Computed properties of Lu5N4 (R-3m)

Lu5N4 was derived from Sc5N4 (R-3m; itself a constructed crystal) by replacing Sc by Lu.

How was it computed?
We optimised the atoms and lattice with plane-wave r2SCAN+D3(BJ), keeping the symmetry. For comparison we relaxed it with rVV10.

Computing times, on virtual CPUs of a shared AMD EPYC server
Method | k-points | One run
r2SCAN+D3(BJ) | 12×12×12 | 1.9 min on 2 CPUs
rVV10 | 12×12×12 | 2.4 min on 1 CPU
r2SCAN+D3(BJ)-ATM | 12×12×12 | 62 s on 2 CPUs
HSE06+D3(BJ) | 11×11×11 | 68 s on 16 CPUs
One run is the wall time to compute the 9-atom cell from scratch, at fixed geometry with those k-points, plus any analysis of its bands, orbitals and charges, which differs between methods.

The density of states is a broadened average over interpolated bands, and can be 20% or more from the value at the Fermi level itself.

What does the calculation predict?
Property | r2SCAN+D3(BJ) | rVV10
Formation energy (eV/atom) | −1.889 | −1.644
Volume per atom (Å³) | 14.85 | 15.42
Density of states at E_F (states/eV per atom) | 0.32 | 0.33
Highest phonon at Γ (cm⁻¹) | 562 | 525

It has no band gap in r2SCAN+D3(BJ), and the states at the Fermi level are mainly Lu d. It has none in HSE06+D3(BJ) either.

What is known of its stability?
At 0 K, r2SCAN+D3(BJ) finds no imaginary vibration at the zone centre.

Where are the atoms?
The crystal is trigonal, R-3m (No. 166, hexagonal axes), with a = 3.351 Å, c = 41.205 Å. Its sites are N 6c (0, 0, 0.1006), 6c (0, 0, 0.2999); Lu 3a (0, 0, 0), 6c (0, 0, 0.2040), 6c (0, 0, 0.3978).